Relaxed structures from a DFT study of CCHCHCHC adsorbed on Al-terminated Al3Ti(110)

They can include metastable forms and reference structures, such as a clean host or a free molecule. Learned potentials proposed many of the starting structures, and made any amorphous part.

A slab (Al66C5H3Ti18), relaxed in rev-vdW-DF2 with the first 48 atoms held:
92
Lattice="10.842 0 0 -2.7105 12.9145 0 0 0 25" pbc="T T F"
Al 1.355 2.152 6
Al 4.066 2.152 6
Al 6.776 2.152 6
Al 9.487 2.152 6
Al -1.355 6.457 6
Al 1.355 6.457 6
Al 4.066 6.457 6
Al 6.776 6.457 6
Al -1.355 10.762 6
Al 1.355 10.762 6
Al 4.066 10.762 6
Al 6.776 10.762 6
Al 0 0 7.355
Ti 2.711 0 7.355
Al 5.421 0 7.355
Ti 8.132 0 7.355
Ti 0 4.305 7.355
Al 2.71 4.305 7.355
Ti 5.421 4.305 7.355
Al 8.132 4.305 7.355
Al 0 8.61 7.355
Ti 2.711 8.61 7.355
Al 5.421 8.61 7.355
Ti 8.131 8.61 7.355
Al 1.355 2.152 8.71
Al 4.066 2.152 8.71
Al 6.776 2.152 8.71
Al 9.487 2.152 8.71
Al -1.355 6.457 8.71
Al 1.355 6.457 8.71
Al 4.066 6.457 8.71
Al 6.776 6.457 8.71
Al -1.355 10.762 8.71
Al 1.355 10.762 8.71
Al 4.066 10.762 8.71
Al 6.776 10.762 8.71
Ti 0 0 10.066
Al 2.711 0 10.066
Ti 5.421 0 10.066
Al 8.132 0 10.066
Al 0 4.305 10.066
Ti 2.71 4.305 10.066
Al 5.421 4.305 10.066
Ti 8.132 4.305 10.066
Ti 0 8.61 10.066
Al 2.711 8.61 10.066
Ti 5.421 8.61 10.066
Al 8.131 8.61 10.066
Al 1.351 2.146 11.409
Al 4.07 2.147 11.409
Al 6.772 2.144 11.45
Al -1.353 6.452 11.402
Al 1.355 6.457 11.401
Al 4.062 6.462 11.401
Al 6.776 6.457 11.405
Al -1.361 10.767 11.409
Al 1.358 10.768 11.409
Al 4.062 10.773 11.449
Al 9.49 2.141 11.451
Al 6.779 10.771 11.451
Ti 2.709 0 12.766
Ti 0.013 4.315 12.772
Ti 5.406 4.327 12.781
Ti 2.695 8.599 12.772
Ti 8.144 8.587 12.781
Al 0.029 0.002 12.882
Al 8.134 4.359 12.88
Al 5.416 8.556 12.88
Al 2.678 12.912 12.882
Al 2.707 4.322 12.957
Al 0.001 8.592 12.957
Ti 8.13 0 13.285
Al 1.397 2.159 14.059
Al 4.022 2.161 14.057
Al 6.644 2.356 14.133
Al 9.615 2.353 14.137
Al -1.341 6.453 14.065
Al 1.354 6.457 14.06
Al 4.048 6.462 14.065
Al 6.775 6.457 14.075
Al 3.933 10.562 14.134
Al 6.904 10.559 14.136
Al -1.316 10.753 14.057
Al 1.31 10.755 14.059
C 8.127 1.319 14.945
C 5.419 11.596 14.945
C 8.115 1.217 16.36
C 5.406 11.697 16.36
C 8.107 0 17.044
H 8.113 2.128 16.974
H 5.403 10.786 16.974
H 8.095 0 18.137

A slab (Al66C5H3Ti18), relaxed in rev-vdW-DF2 with the first 48 atoms held:
92
Lattice="10.842 0 0 -2.7105 12.9145 0 0 0 25" pbc="T T F"
Al 1.355 2.152 6
Al 4.066 2.152 6
Al 6.776 2.152 6
Al 9.487 2.152 6
Al -1.355 6.457 6
Al 1.355 6.457 6
Al 4.066 6.457 6
Al 6.776 6.457 6
Al -1.355 10.762 6
Al 1.355 10.762 6
Al 4.066 10.762 6
Al 6.776 10.762 6
Al 0 0 7.355
Ti 2.711 0 7.355
Al 5.421 0 7.355
Ti 8.132 0 7.355
Ti 0 4.305 7.355
Al 2.71 4.305 7.355
Ti 5.421 4.305 7.355
Al 8.132 4.305 7.355
Al 0 8.61 7.355
Ti 2.711 8.61 7.355
Al 5.421 8.61 7.355
Ti 8.131 8.61 7.355
Al 1.355 2.152 8.71
Al 4.066 2.152 8.71
Al 6.776 2.152 8.71
Al 9.487 2.152 8.71
Al -1.355 6.457 8.71
Al 1.355 6.457 8.71
Al 4.066 6.457 8.71
Al 6.776 6.457 8.71
Al -1.355 10.762 8.71
Al 1.355 10.762 8.71
Al 4.066 10.762 8.71
Al 6.776 10.762 8.71
Ti 0 0 10.066
Al 2.711 0 10.066
Ti 5.421 0 10.066
Al 8.132 0 10.066
Al 0 4.305 10.066
Ti 2.71 4.305 10.066
Al 5.421 4.305 10.066
Ti 8.132 4.305 10.066
Ti 0 8.61 10.066
Al 2.711 8.61 10.066
Ti 5.421 8.61 10.066
Al 8.131 8.61 10.066
Al 4.06 2.145 11.406
Al 1.355 2.151 11.41
Al 6.775 2.15 11.406
Al 9.494 2.157 11.41
Al 1.372 6.426 11.4
Al 4.072 6.45 11.385
Al 9.471 6.426 11.401
Al 6.769 6.451 11.386
Al -1.37 10.786 11.398
Al 1.367 10.785 11.398
Al 4.073 10.778 11.392
Al 6.77 10.78 11.39
Ti 8.133 0.035 12.764
Ti 5.418 4.268 12.751
Ti 0.002 4.374 12.822
Al -0.002 8.529 12.788
Ti 2.697 8.619 12.762
Ti 8.145 8.622 12.762
Ti -0.002 12.858 12.822
Al 5.431 0.023 12.966
Al 10.831 0.04 12.979
Al 2.727 4.258 12.964
Al 8.114 4.269 12.955
Al 5.421 8.614 12.997
Al 4.106 6.39 14.02
Al 6.734 6.392 14.022
Al 4.102 10.832 14.035
Al 6.741 10.835 14.031
Al 4.061 2.126 14.069
Al 1.353 2.162 14.074
Al 6.776 2.152 14.07
Al 9.492 2.188 14.072
Al 1.403 10.749 14.104
Al -1.405 10.751 14.099
Al 1.439 6.405 14.187
Al 9.401 6.403 14.197
C -1.468 8.566 14.329
C 1.461 8.566 14.327
C -1.237 8.155 15.707
C 1.235 8.166 15.708
H 2.134 8.098 16.335
H 8.707 8.084 16.335
C 0.001 8.042 16.356
H 0.001 7.769 17.415

A slab (Al66C5H3Ti18), relaxed in rev-vdW-DF2 with the first 48 atoms held:
92
Lattice="10.842 0 0 -2.7105 12.9145 0 0 0 25" pbc="T T F"
Al 1.355 2.152 6
Al 4.066 2.152 6
Al 6.776 2.152 6
Al 9.487 2.152 6
Al -1.355 6.457 6
Al 1.355 6.457 6
Al 4.066 6.457 6
Al 6.776 6.457 6
Al -1.355 10.762 6
Al 1.355 10.762 6
Al 4.066 10.762 6
Al 6.776 10.762 6
Al 0 0 7.355
Ti 2.711 0 7.355
Al 5.421 0 7.355
Ti 8.132 0 7.355
Ti 0 4.305 7.355
Al 2.71 4.305 7.355
Ti 5.421 4.305 7.355
Al 8.132 4.305 7.355
Al 0 8.61 7.355
Ti 2.711 8.61 7.355
Al 5.421 8.61 7.355
Ti 8.131 8.61 7.355
Al 1.355 2.152 8.71
Al 4.066 2.152 8.71
Al 6.776 2.152 8.71
Al 9.487 2.152 8.71
Al -1.355 6.457 8.71
Al 1.355 6.457 8.71
Al 4.066 6.457 8.71
Al 6.776 6.457 8.71
Al -1.355 10.762 8.71
Al 1.355 10.762 8.71
Al 4.066 10.762 8.71
Al 6.776 10.762 8.71
Ti 0 0 10.066
Al 2.711 0 10.066
Ti 5.421 0 10.066
Al 8.132 0 10.066
Al 0 4.305 10.066
Ti 2.71 4.305 10.066
Al 5.421 4.305 10.066
Ti 8.132 4.305 10.066
Ti 0 8.61 10.066
Al 2.711 8.61 10.066
Ti 5.421 8.61 10.066
Al 8.131 8.61 10.066
Al 1.364 2.174 11.413
Al 6.771 2.158 11.399
Al 9.474 2.169 11.401
Al 1.356 6.45 11.408
Al -1.353 6.468 11.409
Al 4.069 6.452 11.414
Al 6.783 6.452 11.413
Al 1.372 10.75 11.381
Al 6.785 10.748 11.394
Al -1.329 10.75 11.396
Al 4.075 10.77 11.418
Al 4.067 2.135 11.454
Al -2.569 12.871 12.627
Ti -0.024 4.285 12.777
Ti 5.398 4.287 12.8
Ti 2.725 8.578 12.777
Ti 8.138 8.645 12.819
Ti 2.778 0.022 12.883
Al 2.706 4.327 12.916
Al 8.094 4.338 12.942
Al 2.785 12.881 12.922
Ti 5.533 12.906 12.882
Al 5.413 8.543 12.951
Al 0.016 8.564 12.992
Al 1.439 10.697 14.001
Al 9.413 2.116 14.108
Al 6.764 2.176 14.056
Al 1.338 6.43 14.071
Al 4.052 6.44 14.082
Al 9.472 6.445 14.076
Al 6.768 6.461 14.087
Al -1.293 10.728 14.1
Al 4.088 10.68 14.083
Al 6.756 10.744 14.107
Al 4.111 2.188 14.18
Al 1.204 2.432 14.155
C 7.151 12.913 14.288
C 2.511 1.123 14.725
C 7.756 12.486 15.535
C -0.465 12.88 15.502
C -1.725 12.307 15.928
H 0.379 12.438 16.056
H 7.051 12.199 16.339
H -1.624 11.736 16.86

A slab (Al66C5H3Ti18), relaxed in rev-vdW-DF2 with the first 48 atoms held:
92
Lattice="10.842 0 0 -2.7105 12.9145 0 0 0 25" pbc="T T F"
Al 1.355 2.152 6
Al 4.066 2.152 6
Al 6.776 2.152 6
Al 9.487 2.152 6
Al -1.355 6.457 6
Al 1.355 6.457 6
Al 4.066 6.457 6
Al 6.776 6.457 6
Al -1.355 10.762 6
Al 1.355 10.762 6
Al 4.066 10.762 6
Al 6.776 10.762 6
Al 0 0 7.355
Ti 2.711 0 7.355
Al 5.421 0 7.355
Ti 8.132 0 7.355
Ti 0 4.305 7.355
Al 2.71 4.305 7.355
Ti 5.421 4.305 7.355
Al 8.132 4.305 7.355
Al 0 8.61 7.355
Ti 2.711 8.61 7.355
Al 5.421 8.61 7.355
Ti 8.131 8.61 7.355
Al 1.355 2.152 8.71
Al 4.066 2.152 8.71
Al 6.776 2.152 8.71
Al 9.487 2.152 8.71
Al -1.355 6.457 8.71
Al 1.355 6.457 8.71
Al 4.066 6.457 8.71
Al 6.776 6.457 8.71
Al -1.355 10.762 8.71
Al 1.355 10.762 8.71
Al 4.066 10.762 8.71
Al 6.776 10.762 8.71
Ti 0 0 10.066
Al 2.711 0 10.066
Ti 5.421 0 10.066
Al 8.132 0 10.066
Al 0 4.305 10.066
Ti 2.71 4.305 10.066
Al 5.421 4.305 10.066
Ti 8.132 4.305 10.066
Ti 0 8.61 10.066
Al 2.711 8.61 10.066
Ti 5.421 8.61 10.066
Al 8.131 8.61 10.066
Al 4.061 2.149 11.416
Al 6.779 2.145 11.412
Al 1.364 2.151 11.406
Al 9.488 2.152 11.411
Al 6.77 6.447 11.399
Al 9.476 6.438 11.368
Al 1.37 6.453 11.403
Al 4.07 6.457 11.394
Al -1.352 10.773 11.405
Al 1.372 10.767 11.395
Al 4.078 10.765 11.408
Al 6.782 10.774 11.404
Ti 5.411 4.268 12.745
Ti 2.785 8.623 12.749
Ti 8.134 0.014 12.774
Al 0.147 8.612 12.823
Ti 0.006 12.873 12.805
Al 8.086 4.221 12.903
Al 2.736 4.268 12.922
Ti 8.225 8.625 12.861
Al 10.833 0.021 12.964
Ti 0.009 4.436 13.019
Al 5.471 8.615 12.986
Al 2.717 12.911 12.963
Al 4.135 6.43 14.034
Al 9.228 6.471 14.016
Al 1.369 2.118 14.076
Al 4.057 2.118 14.075
Al 6.763 2.12 14.08
Al 9.476 2.143 14.081
Al 6.69 6.344 14.056
Al 1.583 6.586 14.081
Al -1.363 10.745 14.095
Al 1.415 10.771 14.059
Al 4.091 10.759 14.058
Al 6.758 10.833 14.062
C -1.264 8.525 14.419
C -0.006 5.52 14.736
C -0.822 8.446 15.794
C 0.374 6.194 15.939
C -0.105 7.453 16.45
H -1.112 9.283 16.45
H 0.997 5.627 16.651
H 0.152 7.66 17.493

A slab (Al66C5H3Ti18), relaxed in rev-vdW-DF2 with the first 48 atoms held:
92
Lattice="10.842 0 0 -2.7105 12.9145 0 0 0 25" pbc="T T F"
Al 1.355 2.152 6
Al 4.066 2.152 6
Al 6.776 2.152 6
Al 9.487 2.152 6
Al -1.355 6.457 6
Al 1.355 6.457 6
Al 4.066 6.457 6
Al 6.776 6.457 6
Al -1.355 10.762 6
Al 1.355 10.762 6
Al 4.066 10.762 6
Al 6.776 10.762 6
Al 0 0 7.355
Ti 2.711 0 7.355
Al 5.421 0 7.355
Ti 8.132 0 7.355
Ti 0 4.305 7.355
Al 2.71 4.305 7.355
Ti 5.421 4.305 7.355
Al 8.132 4.305 7.355
Al 0 8.61 7.355
Ti 2.711 8.61 7.355
Al 5.421 8.61 7.355
Ti 8.131 8.61 7.355
Al 1.355 2.152 8.71
Al 4.066 2.152 8.71
Al 6.776 2.152 8.71
Al 9.487 2.152 8.71
Al -1.355 6.457 8.71
Al 1.355 6.457 8.71
Al 4.066 6.457 8.71
Al 6.776 6.457 8.71
Al -1.355 10.762 8.71
Al 1.355 10.762 8.71
Al 4.066 10.762 8.71
Al 6.776 10.762 8.71
Ti 0 0 10.066
Al 2.711 0 10.066
Ti 5.421 0 10.066
Al 8.132 0 10.066
Al 0 4.305 10.066
Ti 2.71 4.305 10.066
Al 5.421 4.305 10.066
Ti 8.132 4.305 10.066
Ti 0 8.61 10.066
Al 2.711 8.61 10.066
Ti 5.421 8.61 10.066
Al 8.131 8.61 10.066
Al 1.317 2.123 11.398
Al 4.056 2.147 11.398
Al 9.465 2.139 11.386
Al 6.761 2.162 11.416
Al 9.48 6.439 11.446
Al 1.338 6.474 11.404
Al 4.069 6.475 11.419
Al 6.771 6.46 11.403
Al -1.343 10.754 11.421
Al 1.362 10.757 11.409
Al 4.069 10.764 11.406
Al 6.79 10.771 11.41
Al 2.603 4.165 12.639
Ti 2.703 0.018 12.822
Ti 2.747 8.598 12.772
Ti 8.179 8.594 12.786
Ti 5.404 12.894 12.779
Ti -0.079 4.307 12.869
Ti 5.308 4.328 12.886
Al 8.044 4.28 12.911
Al 0.047 8.61 12.945
Al 5.481 8.679 12.902
Al 2.716 12.836 12.951
Al 8.116 12.885 12.99
Al 9.4 2.096 14.005
Al 4.085 2.031 14.071
Al 1.301 2.12 14.126
Al 6.734 2.115 14.074
Al 1.693 6.439 14.069
Al 6.838 6.488 14.051
Al 4.258 6.579 14.15
Al 1.369 10.723 14.08
Al 4.089 10.745 14.076
Al -1.337 10.755 14.08
Al 6.804 10.751 14.079
Al 9.453 6.546 14.175
C 3.301 4.829 14.375
C 0.136 5.451 14.727
C 0.335 4.271 15.477
C 2.913 4.095 15.56
C 1.608 3.72 15.938
H -0.525 3.825 16.002
H 3.7 3.788 16.269
H 1.532 3.107 16.844

A slab (Al66C5H3Ti18), relaxed in rev-vdW-DF2 with the first 48 atoms held:
92
Lattice="10.842 0 0 -2.7105 12.9145 0 0 0 25" pbc="T T F"
Al 1.355 2.152 6
Al 4.066 2.152 6
Al 6.776 2.152 6
Al 9.487 2.152 6
Al -1.355 6.457 6
Al 1.355 6.457 6
Al 4.066 6.457 6
Al 6.776 6.457 6
Al -1.355 10.762 6
Al 1.355 10.762 6
Al 4.066 10.762 6
Al 6.776 10.762 6
Al 0 0 7.355
Ti 2.711 0 7.355
Al 5.421 0 7.355
Ti 8.132 0 7.355
Ti 0 4.305 7.355
Al 2.71 4.305 7.355
Ti 5.421 4.305 7.355
Al 8.132 4.305 7.355
Al 0 8.61 7.355
Ti 2.711 8.61 7.355
Al 5.421 8.61 7.355
Ti 8.131 8.61 7.355
Al 1.355 2.152 8.71
Al 4.066 2.152 8.71
Al 6.776 2.152 8.71
Al 9.487 2.152 8.71
Al -1.355 6.457 8.71
Al 1.355 6.457 8.71
Al 4.066 6.457 8.71
Al 6.776 6.457 8.71
Al -1.355 10.762 8.71
Al 1.355 10.762 8.71
Al 4.066 10.762 8.71
Al 6.776 10.762 8.71
Ti 0 0 10.066
Al 2.711 0 10.066
Ti 5.421 0 10.066
Al 8.132 0 10.066
Al 0 4.305 10.066
Ti 2.71 4.305 10.066
Al 5.421 4.305 10.066
Ti 8.132 4.305 10.066
Ti 0 8.61 10.066
Al 2.711 8.61 10.066
Ti 5.421 8.61 10.066
Al 8.131 8.61 10.066
Al 4.061 2.157 11.409
Al 6.78 2.159 11.409
Al 4.062 6.451 11.409
Al 6.781 6.452 11.409
Al -1.355 10.762 11.404
Al 1.358 10.757 11.402
Al 4.066 10.762 11.402
Al 6.773 10.767 11.402
Al 1.358 2.162 11.451
Al 9.484 2.164 11.45
Al 1.358 6.445 11.45
Al 9.484 6.448 11.45
Ti 5.421 4.305 12.765
Ti 2.724 8.62 12.772
Ti 8.118 8.632 12.781
Ti 0.013 12.892 12.781
Ti 5.407 12.904 12.772
Al 2.741 4.307 12.881
Al 8.1 4.303 12.881
Al 0.003 8.664 12.881
Al 8.128 12.861 12.881
Al 5.418 8.628 12.957
Al 2.713 12.897 12.957
Ti 0 4.305 13.281
Al 1.484 1.952 14.132
Al 9.356 1.955 14.134
Al 4.107 2.144 14.057
Al 6.733 2.146 14.059
Al 4.109 6.464 14.059
Al 6.734 6.466 14.057
Al 1.485 6.655 14.134
Al 9.357 6.658 14.132
Al -1.355 10.762 14.075
Al 1.371 10.758 14.066
Al 4.066 10.762 14.06
Al 6.76 10.766 14.066
C 0.001 2.987 14.945
C -0.002 5.623 14.945
C -0.001 3.088 16.359
C -0.003 5.522 16.359
H -0.001 2.177 16.973
C -0.004 4.305 17.044
H -0.004 6.434 16.973
H -0.005 4.305 18.137
